Relaxed structures: I41md NbAs(001) on Fd-3m MgCu2(111)

5 cells of NbAs(001) on 3 of MgCu2(111), with [1-10] along [10-1]; the film is strained by +4.4% and +0.5% in the plane and −2.0% along its normal. The learned potential PET-MAD placed the film on the substrate, for up to three pairs of terminations. DFT then relaxed up to 6 Å on each side of the interface, with the rest of the substrate held and the rest of the film rigid, and the same atoms of each slab alone.

The interface (20 As, 36 Cu, 18 Mg and 20 Nb atoms), relaxed in r2SCAN+rVV10:
94
Lattice="4.9071 0 0 -2.4536 12.7491 0 0 0 35.84" pbc="T T F"
Mg 4.904 0 7.037
Mg 2.451 4.249 7.037
Mg -0.003 8.499 7.037
Cu -0.001 2.834 7.454
Cu 2.452 7.084 7.454
Cu -0.001 11.334 7.454
Mg 2.452 1.415 7.968
Mg -0.002 5.665 7.968
Mg 2.452 9.915 7.968
Cu -0.002 1.418 9.446
Cu 1.224 3.542 9.447
Cu 3.679 3.538 9.445
Cu 2.452 5.667 9.446
Cu -1.229 7.792 9.447
Cu 1.225 7.788 9.445
Cu -0.002 9.917 9.446
Cu -1.229 12.038 9.445
Cu 1.224 12.041 9.447
Mg 2.453 1.416 10.963
Mg -0.001 5.665 10.963
Mg 2.453 9.915 10.963
Cu 4.906 -0.001 11.435
Cu 2.453 4.249 11.435
Cu -0.001 8.499 11.435
Mg 0 2.833 11.919
Mg 2.454 7.083 11.919
Mg 0 11.332 11.919
Cu 1.224 0.699 13.41
Cu 3.682 0.706 13.417
Cu 2.456 2.829 13.428
Cu 1.236 4.943 13.434
Cu 3.696 4.943 13.445
Cu 0.007 7.068 13.447
Cu -1.222 9.19 13.431
Cu 1.219 9.197 13.426
Cu 2.451 11.347 13.376
Mg 2.466 7.023 14.822
Mg -0.002 2.829 14.884
Mg 0.011 11.353 14.937
Cu 2.446 10.05 15.328
Cu 2.436 1.373 15.383
Cu 0.05 5.601 15.465
Mg 0.002 0 16.089
Mg 2.429 4.261 16.054
Mg 0.054 8.488 16.069
Cu 2.51 8.454 17.002
Cu 3.659 2.178 17.244
Cu 1.182 2.15 17.278
Cu 3.637 6.388 17.288
Cu -1.189 10.587 17.323
Cu 1.308 10.634 17.445
Cu 2.446 0.03 17.538
Cu 1.279 6.402 17.454
Cu -0.041 4.252 17.612
Nb -0.107 0.871 19.29
Nb 2.31 3.559 19.273
Nb 2.261 8.571 19.438
Nb -0.192 6.074 19.57
Nb -0.163 11.13 19.591
As 2.342 0.993 20.193
As -0.151 3.466 20.204
As 2.262 6.044 20.288
As -0.184 8.589 20.299
As 2.297 11.115 20.273
Nb 1.083 2.217 22.177
Nb 3.541 4.755 22.217
Nb 1.06 12.423 22.207
Nb 1.063 7.311 22.263
Nb -1.394 9.866 22.266
As 3.533 2.213 23.136
As 1.081 4.75 23.15
As -1.388 12.428 23.144
As -1.386 7.304 23.166
As 1.06 9.875 23.165
Nb 2.297 0.94 25.086
Nb -0.156 3.49 25.086
Nb 2.297 6.04 25.086
Nb -0.156 8.589 25.086
Nb 2.297 11.139 25.086
As -0.156 0.939 26.03
As 2.298 3.489 26.03
As -0.156 6.038 26.03
As 2.298 8.588 26.03
As -0.156 11.138 26.03
Nb 3.523 2.212 28.007
Nb 1.07 4.762 28.007
Nb -1.384 7.312 28.007
Nb 1.07 9.861 28.007
Nb -1.384 12.411 28.007
As 1.068 2.211 28.914
As 3.522 4.761 28.914
As 1.068 7.311 28.914
As -1.385 9.861 28.914
As 1.068 12.411 28.914

The strained slab of I41md NbAs(001) alone (20 As and 20 Nb atoms), relaxed in r2SCAN+rVV10:
40
Lattice="4.9071 0 0 -2.4536 12.7491 0 0 0 24" pbc="T T F"
As 2.058 0.921 6.599
As 2.383 5.515 7.148
Nb 4.506 0.865 7.741
Nb 2.097 3.062 7.951
Nb -0.062 5.772 8.089
As 0.017 8.393 8.498
As 2 11.088 8.564
As -0.348 3.259 8.715
Nb 2.476 7.579 8.679
Nb -0.641 12.479 8.91
Nb -1.388 9.863 10.523
Nb 1.129 2.127 10.58
Nb 3.514 4.79 10.603
Nb 1.282 12.431 10.727
Nb 0.891 7.302 10.752
As 3.549 2.22 11.548
As 1.06 4.751 11.534
As 3.353 7.309 11.501
As 1.074 9.86 11.556
As -1.201 12.364 11.564
Nb 2.304 0.935 13.491
Nb -0.149 3.485 13.491
Nb 2.304 6.035 13.491
Nb -0.149 8.585 13.491
Nb 2.304 11.135 13.491
As -0.149 0.934 14.434
As 2.305 3.484 14.434
As -0.149 6.034 14.434
As 2.305 8.584 14.434
As -0.149 11.134 14.434
Nb 3.53 2.207 16.412
Nb 1.077 4.757 16.412
Nb -1.377 7.307 16.412
Nb 1.077 9.857 16.412
Nb -1.377 12.407 16.412
As 1.075 2.207 17.319
As 3.529 4.756 17.319
As 1.075 7.306 17.319
As -1.378 9.856 17.319
As 1.075 12.406 17.319

The interface (20 As, 36 Cu, 18 Mg and 20 Nb atoms), relaxed in r2SCAN+rVV10:
94
Lattice="4.9071 0 0 -2.4536 12.7491 0 0 0 35.84" pbc="T T F"
Cu 2.451 0.022 7.133
Cu 1.243 2.114 7.133
Cu 3.661 2.115 7.134
Cu -0.003 4.271 7.133
Cu -1.211 6.364 7.133
Cu 1.207 6.364 7.134
Cu 2.451 8.521 7.133
Cu -1.246 10.614 7.134
Cu 1.243 10.613 7.133
Mg 2.452 4.248 8.423
Mg -0.001 8.498 8.423
Mg 2.452 12.748 8.423
Cu -0.001 2.834 9.046
Cu 2.453 7.084 9.046
Cu -0.001 11.333 9.046
Mg 2.454 1.415 9.548
Mg 0 5.664 9.548
Mg 2.454 9.914 9.548
Cu 0.001 1.415 11.016
Cu 1.23 3.544 11.015
Cu 3.679 3.543 11.016
Cu 2.454 5.664 11.016
Cu -1.223 7.794 11.015
Cu 1.225 7.792 11.016
Cu 0 9.914 11.016
Cu -1.228 12.042 11.016
Cu 1.23 12.044 11.015
Mg 2.448 1.437 12.515
Mg -0.008 5.674 12.52
Mg 2.495 9.883 12.492
Cu 0.014 0.032 12.984
Cu 2.432 4.237 13.022
Cu 0.027 8.46 13.02
Mg 0.045 11.33 13.431
Mg -0.027 2.848 13.546
Mg 2.465 7.066 13.581
Cu 1.344 9.201 14.937
Cu 2.527 11.325 14.891
Cu 1.281 0.706 14.982
Cu 3.712 0.731 14.986
Cu 2.39 2.809 15.039
Cu 1.101 4.942 14.979
Cu 3.574 4.992 15.037
Cu -1.127 9.239 15.007
Cu 0.027 7.081 15.098
Mg 0.153 11.371 16.329
Mg -0.281 2.759 16.583
Mg 2.615 7.147 16.682
Cu 2.608 10.013 17.005
Cu -0.211 5.567 17.133
Cu 2.476 1.278 17.205
Mg -2.277 12.616 17.248
Mg 1.977 4.198 17.295
Mg 0.331 8.717 17.369
Nb 0.946 6.539 19.324
Nb -1.717 9.076 19.34
Nb 0.824 11.622 19.283
Nb 0.929 1.546 19.4
Nb 3.681 3.998 19.395
As 3.381 1.414 20.121
As 3.404 6.551 20.145
As -1.623 11.655 20.116
As 1.179 4.058 20.165
As 0.774 9.088 20.155
Nb 4.592 0.166 22.114
Nb 2.202 2.708 22.131
Nb -0.255 5.263 22.125
Nb 2.12 7.809 22.12
Nb -0.355 10.381 22.115
As 2.143 0.166 23.041
As -0.261 2.71 23.042
As 2.112 10.372 23.039
As 2.188 5.261 23.056
As -0.325 7.827 23.05
Nb 3.381 1.441 24.98
Nb 0.927 3.991 24.98
Nb 3.381 6.541 24.98
Nb 0.927 9.091 24.98
Nb -1.526 11.641 24.98
As 0.928 1.44 25.923
As 3.381 3.99 25.923
As 0.928 6.54 25.923
As -1.526 9.09 25.923
As 0.928 11.64 25.923
Nb 2.153 0.164 27.901
Nb -0.3 2.714 27.901
Nb 2.153 5.263 27.901
Nb -0.3 7.813 27.901
Nb 2.153 10.363 27.901
As 4.605 0.163 28.807
As 2.152 2.713 28.807
As -0.302 5.263 28.807
As 2.152 7.812 28.807
As -0.302 10.362 28.807

The interface (20 As, 36 Cu, 18 Mg and 20 Nb atoms), relaxed in r2SCAN+rVV10:
94
Lattice="4.9071 0 0 -2.4536 12.7491 0 0 0 35.84" pbc="T T F"
Cu 0 2.834 6.899
Cu 2.453 7.084 6.899
Cu 0 11.334 6.899
Mg 2.453 1.415 7.377
Mg -0.001 5.665 7.377
Mg 2.453 9.914 7.377
Cu -0.006 1.416 8.821
Cu 1.227 3.541 8.824
Cu 3.678 3.545 8.82
Cu 2.448 5.666 8.821
Cu -1.227 7.791 8.824
Cu 1.225 7.794 8.82
Cu -0.006 9.915 8.821
Cu -1.229 12.044 8.82
Cu 1.227 12.04 8.824
Mg 2.453 1.413 10.341
Mg 0 5.663 10.341
Mg 2.453 9.912 10.341
Cu 0 0.001 10.799
Cu 2.453 4.25 10.799
Cu 0 8.5 10.799
Mg 0.001 2.83 11.314
Mg 2.454 7.079 11.314
Mg 0.001 11.329 11.314
Cu 1.271 0.695 12.766
Cu 3.712 0.699 12.764
Cu 2.485 2.818 12.779
Cu 1.234 4.97 12.814
Cu 3.698 4.968 12.778
Cu -0.019 7.078 12.784
Cu -1.272 9.202 12.789
Cu 1.194 9.214 12.821
Cu 2.455 11.305 12.82
Mg 0.098 2.833 14.295
Mg 2.363 7.09 14.307
Mg 0.024 11.318 14.294
Cu 2.57 1.362 14.789
Cu -0.031 5.709 14.853
Cu 2.363 9.863 14.943
Mg 2.531 4.245 15.112
Mg -0.153 8.504 15.117
Mg -2.369 12.729 15.102
Cu 4.046 2.059 16.683
Cu 1.578 2.25 16.747
Cu 0.29 4.307 16.804
Cu 3.432 6.274 16.78
Cu 1.789 8.301 16.819
Cu -1.242 10.789 16.782
Cu 0.381 12.671 16.826
Cu 1.223 10.552 17.716
Mg 0.54 0.337 17.845
Mg 2.963 3.955 17.869
Cu 1.037 6.29 17.918
Mg -0.9 8.509 17.861
Nb 3.21 0.88 19.474
Nb 0.745 3.361 19.488
Nb 3.429 6.048 19.623
Nb -1.418 10.975 19.576
Nb 1.149 8.524 19.687
As 0.808 0.827 20.421
As 3.241 3.4 20.427
As 0.958 5.925 20.442
As 1.018 11.101 20.415
As -1.344 8.533 20.521
Nb -0.351 2.126 22.367
Nb 2.149 4.677 22.399
Nb -0.242 7.214 22.425
Nb 2.188 9.777 22.408
Nb -0.318 12.327 22.368
As 2.117 2.129 23.311
As -0.301 4.664 23.318
As 2.199 7.22 23.332
As -0.268 9.781 23.331
As 2.141 12.336 23.322
Nb 0.933 0.85 25.255
Nb 3.387 3.4 25.255
Nb 0.933 5.95 25.255
Nb -1.52 8.5 25.255
Nb 0.933 11.05 25.255
As 3.387 0.849 26.199
As 0.934 3.399 26.199
As 3.387 5.949 26.199
As 0.934 8.499 26.199
As -1.52 11.049 26.199
Nb 2.159 2.122 28.176
Nb -0.294 4.672 28.176
Nb 2.159 7.222 28.176
Nb -0.294 9.772 28.176
Nb 2.159 12.322 28.176
As -0.296 2.122 29.082
As 2.158 4.671 29.082
As -0.296 7.221 29.082
As 2.158 9.771 29.082
As -0.296 12.321 29.082
